Relaxed point defects in Ca3PCl3 (Pm-3m)

Each is one defect in a periodic cell, named by the atoms that it adds and removes. Nearby atoms may have rearranged, and its site needn't be the most stable one. Unless it was free, the lattice is the bulk crystal's, which may come from another functional.

One interstitial H atom (Ca24Cl24HP8, charge +1), loosely relaxed in r2SCAN+rVV10:
57
Lattice="11.3093 0 0 0 11.3093 0 0 0 11.3093" pbc="T T T"
Ca 2.826 2.806 0.012
Ca 8.481 2.827 0.007
Cl 2.828 5.651 0.005
Ca 8.461 8.481 0.013
Cl 11.306 8.484 0.006
Ca 2.776 8.429 0.094
Ca 2.826 0.011 2.806
Ca 8.481 0.007 2.826
P 2.828 2.83 2.83
Ca 5.662 2.826 2.826
P 8.483 2.828 2.829
Ca 11.304 2.829 2.829
Ca 8.483 5.649 2.829
Cl 0.009 5.664 2.841
Cl 5.648 5.661 2.83
P 2.828 8.483 2.829
Ca 5.666 8.48 2.807
P 8.485 8.483 2.831
Cl 0.007 11.303 2.829
Cl 5.646 11.3 2.813
Ca 2.829 5.645 2.852
Ca 11.301 8.483 2.853
Ca 8.483 2.829 5.649
Ca 2.828 2.851 5.646
Ca 2.87 8.524 5.569
Ca 8.507 8.484 5.647
Cl 2.827 0.005 5.651
Cl 0.009 2.842 5.664
Cl 5.648 2.83 5.661
Cl 2.83 5.716 5.716
Cl 8.495 5.664 5.664
Cl 0.061 8.483 5.716
Cl 5.66 8.484 5.652
Cl 8.485 11.304 5.661
Ca 2.773 0.094 8.43
Ca 5.747 8.432 8.431
Ca 8.46 0.012 8.481
Cl 11.305 0.006 8.484
P 2.827 2.827 8.483
Ca 5.665 2.807 8.481
P 8.483 2.831 8.483
Ca 11.299 2.854 8.484
Ca 2.868 5.569 8.523
Ca 8.505 5.647 8.484
Cl 0.06 5.716 8.483
Cl 5.658 5.652 8.483
P 2.811 8.467 8.467
P 8.48 8.484 8.484
Ca 11.223 8.524 8.524
Cl 5.604 11.261 8.458
H 3.635 9.298 9.297
Cl 0.006 2.829 11.303
Cl 5.646 2.813 11.301
Cl 8.486 5.662 11.303
Cl 5.605 8.458 11.261
Cl 2.81 11.261 11.261
Cl 8.467 11.301 11.301

One interstitial H atom (Ca24Cl24HP8, charge -1), relaxed in r2SCAN+rVV10:
57
Lattice="11.3093 0 0 0 11.3093 0 0 0 11.3093" pbc="T T T"
Cl 5.642 2.835 0.016
Cl 2.834 5.634 0.016
Cl 0.003 8.516 0.003
Ca 8.483 8.478 0.002
Cl 8.518 11.306 0.003
Ca 2.659 2.649 0.121
H 1.286 1.281 1.282
Ca 2.659 0.11 2.656
Ca 0.119 2.647 2.656
Cl 5.642 0.009 2.838
Ca 5.691 2.841 2.848
P 8.534 2.803 2.811
Cl 0.016 5.634 2.832
Ca 8.522 5.627 2.822
Ca 2.848 5.682 2.846
Cl 5.698 5.691 2.841
Ca 11.301 8.449 2.847
P 2.809 8.525 2.811
Ca 5.633 8.513 2.823
P 8.468 8.462 2.823
Ca 8.455 11.293 2.847
P 2.95 2.939 2.948
Cl 11.189 11.184 3.336
Cl 2.834 0.01 5.642
Cl 0.017 2.83 5.642
Ca 8.523 2.815 5.635
Ca 2.82 8.514 5.634
Ca 8.479 8.473 5.648
Ca 2.849 2.84 5.69
Cl 5.698 2.837 5.698
Cl 8.479 5.648 5.656
Cl 2.845 5.691 5.699
Cl 11.299 8.396 5.681
Cl 5.654 8.47 5.657
Cl 8.402 11.293 5.68
Cl 11.299 5.674 8.408
Cl 5.679 11.293 8.406
P 2.809 2.803 8.535
Ca 5.634 2.816 8.522
P 8.469 2.813 8.47
Ca 11.302 2.841 8.455
Ca 2.821 5.628 8.521
Cl 5.655 5.648 8.479
Ca 8.479 5.64 8.481
Ca 0.001 8.478 8.484
P 2.822 8.464 8.471
Ca 5.648 8.474 8.481
P 8.479 8.47 8.48
Cl 0.002 11.306 8.516
Ca 2.846 11.294 8.456
Ca 8.483 11.301 8.483
Cl 11.191 3.323 11.192
Cl 3.348 11.186 11.192
Ca 8.455 2.84 11.302
Cl 8.407 5.674 11.301
Ca 2.846 8.45 11.303
Cl 5.679 8.397 11.301

One interstitial H atom (Ca24Cl24HP8, atomic moments summing to 0.4 μB), relaxed in r2SCAN+rVV10:
57
Lattice="11.3093 0 0 0 11.3093 0 0 0 11.3093" pbc="T T T"
H 1.898 1.901 1.911
Ca 5.671 2.819 2.825
P 8.484 2.809 2.816
Ca 11.298 2.791 2.799
Cl 5.651 5.646 2.799
Ca 8.476 5.638 2.823
Cl 11.307 5.63 2.822
Ca 2.826 5.662 2.826
P 2.817 8.477 2.817
Ca 5.647 8.47 2.822
P 8.471 8.462 2.821
Ca 11.294 8.458 2.826
Ca 2.799 11.292 2.797
Cl 5.637 11.299 2.822
Ca 8.465 11.285 2.825
P 2.87 2.859 2.868
Cl 11.277 11.27 2.909
Ca 8.476 2.816 5.646
Cl 11.307 2.814 5.638
Cl 8.467 5.642 5.649
Ca 2.822 8.47 5.646
Cl 5.647 8.461 5.648
Ca 8.477 8.471 5.648
Cl 2.82 11.302 5.636
Ca 2.826 2.82 5.671
Cl 5.651 2.79 5.652
Cl 2.794 5.645 5.651
Cl 11.303 8.46 5.653
Cl 8.466 11.297 5.652
P 2.817 2.809 8.485
Ca 5.647 2.816 8.476
P 8.47 2.812 8.469
Ca 11.293 2.82 8.466
Ca 2.821 5.639 8.476
Cl 5.647 5.641 8.466
Ca 8.477 5.639 8.477
Cl 11.303 5.646 8.465
P 2.821 8.462 8.47
Ca 5.648 8.47 8.477
P 8.476 8.466 8.476
Ca 11.304 8.472 8.478
Ca 2.825 11.285 8.465
Cl 5.651 11.296 8.468
Ca 8.477 11.295 8.477
Cl 11.306 11.299 8.493
Ca 2.799 2.789 11.302
Cl 5.637 2.816 11.305
Ca 8.465 2.819 11.293
Cl 11.278 2.903 11.278
Cl 2.823 5.627 11.307
Cl 8.466 5.645 11.303
Ca 2.825 8.456 11.294
Cl 5.651 8.46 11.303
Ca 8.477 8.471 11.304
Cl 11.307 8.482 11.307
Cl 2.921 11.272 11.28
Cl 8.493 11.299 11.306
